Relaxed structures from a DFT study of WCl5 adsorbed on bare anatase TiO2(101)

They can include metastable forms and reference structures, such as a clean host or a free molecule. Learned potentials proposed many of the starting structures, and made any amorphous part.

A slab (Cl5O96Ti48W, net moment 1 μB), relaxed in r2SCAN+rVV10 with the first 36 atoms held:
150
Lattice="11.3252 0 0 0 10.2475 0 0 0 34" pbc="T T F"
O 3.773 1.525 5
O 7.548 1.525 5
O 11.323 1.525 5
O 1.885 6.649 5
O 5.661 6.649 5
O 9.436 6.649 5
O 1.886 3.627 5.66
O 5.661 3.627 5.66
O 9.436 3.627 5.66
O 3.773 8.751 5.66
O 7.548 8.751 5.66
O 11.323 8.751 5.66
Ti 3.774 3.12 5.878
Ti 7.549 3.12 5.878
Ti 11.324 3.12 5.878
Ti 1.886 8.243 5.878
Ti 5.661 8.243 5.878
Ti 9.436 8.243 5.878
Ti 3.773 0.345 6.408
Ti 7.548 0.345 6.408
Ti 11.323 0.345 6.408
O 3.773 5.083 6.402
O 7.548 5.083 6.402
O 11.323 5.083 6.402
Ti 1.885 5.469 6.408
Ti 5.66 5.469 6.408
Ti 9.435 5.469 6.408
O 1.886 10.207 6.402
O 5.661 10.207 6.402
O 9.436 10.207 6.402
O 3.773 2.171 7.378
O 7.549 2.171 7.378
O 11.324 2.171 7.378
O 1.886 7.295 7.378
O 5.661 7.295 7.378
O 9.436 7.295 7.378
O 1.887 5.044 8.447
O 5.662 5.044 8.447
O 9.436 5.044 8.447
O 0 10.157 8.462
O 3.774 10.157 8.462
O 7.55 10.16 8.454
Ti 3.779 1.652 9.319
Ti 7.55 1.667 9.322
Ti 11.321 1.652 9.319
Ti 1.888 6.807 9.304
Ti 5.663 6.796 9.318
Ti 9.438 6.796 9.318
O 1.887 2.063 9.368
O 5.661 2.064 9.37
O 9.439 2.064 9.37
O 0.002 7.196 9.373
O 3.773 7.196 9.373
O 7.55 7.197 9.371
O 0.001 3.564 9.928
O 3.774 3.564 9.928
O 7.55 3.564 9.934
Ti 1.887 3.931 9.972
Ti 5.659 3.946 9.985
Ti 9.44 3.946 9.985
O 1.888 8.685 9.96
O 5.662 8.687 9.959
O 9.439 8.687 9.959
Ti 3.776 9.07 10.028
Ti 7.55 9.077 10.001
Ti 11.323 9.07 10.028
O 7.551 0.612 10.844
O 1.888 5.737 10.838
O 5.658 5.736 10.838
O 9.443 5.736 10.838
O 0.003 0.608 10.853
O 3.772 0.608 10.853
O 1.889 3.53 11.944
O 5.656 3.535 11.945
O 9.447 3.535 11.945
O 0.007 8.649 11.998
O 3.772 8.649 11.998
O 7.552 8.66 11.972
Ti 1.891 5.368 12.74
Ti 3.788 0.171 12.824
Ti 7.553 0.196 12.821
Ti 11.317 0.17 12.824
Ti 5.666 5.329 12.796
Ti 9.44 5.329 12.796
O 7.553 5.721 12.848
O 1.89 0.577 12.869
O 5.663 0.578 12.859
O 9.441 0.578 12.859
O 0.006 5.718 12.869
O 3.774 5.719 12.869
O 0.005 2.074 13.438
O 3.775 2.074 13.438
O 7.553 2.079 13.418
Ti 1.889 2.446 13.443
Ti 5.661 2.478 13.473
Ti 9.442 2.478 13.474
O 1.89 7.189 13.492
O 5.666 7.199 13.454
O 9.44 7.199 13.454
Ti 7.552 7.605 13.502
Ti 3.785 7.59 13.58
Ti 11.32 7.589 13.58
O 1.891 4.239 14.304
O 5.675 4.236 14.321
O 9.431 4.236 14.321
O -0.001 9.373 14.378
O 3.781 9.374 14.378
O 7.553 9.373 14.361
O 5.672 1.995 15.419
O 9.436 1.996 15.419
O 7.555 7.142 15.441
O 1.891 2.026 15.468
O 3.825 7.146 15.509
O 11.285 7.145 15.509
Ti 1.896 3.986 16.173
O 0.004 4.237 16.304
O 3.781 4.237 16.304
O 7.555 4.241 16.333
Ti 5.672 3.849 16.356
Ti 9.443 3.849 16.356
Ti 3.81 8.937 16.417
Ti 11.3 8.937 16.418
Ti 7.555 8.966 16.415
O 1.892 9.411 16.387
O 5.662 9.355 16.426
O 9.447 9.355 16.426
Ti 1.891 1.005 16.905
Ti 5.666 1.085 16.943
Ti 9.442 1.085 16.943
Ti 7.555 6.184 16.939
O 1.893 5.734 16.952
O 0.017 0.598 17.146
O 3.768 0.598 17.145
O 7.555 0.569 17.15
O 5.686 5.682 17.135
O 9.425 5.682 17.136
Ti 3.799 6.166 17.102
Ti 11.31 6.165 17.101
O 5.68 2.694 17.778
O 9.431 2.694 17.778
O 7.555 7.792 17.811
O 1.894 2.823 17.903
O 0.019 7.823 17.858
O 3.765 7.824 17.858
Cl 0.162 4.934 19.343
Cl 3.629 4.933 19.343
W 1.895 3.2 19.76
Cl 0.264 1.649 20.187
Cl 3.525 1.648 20.187
Cl 1.895 4.021 21.877
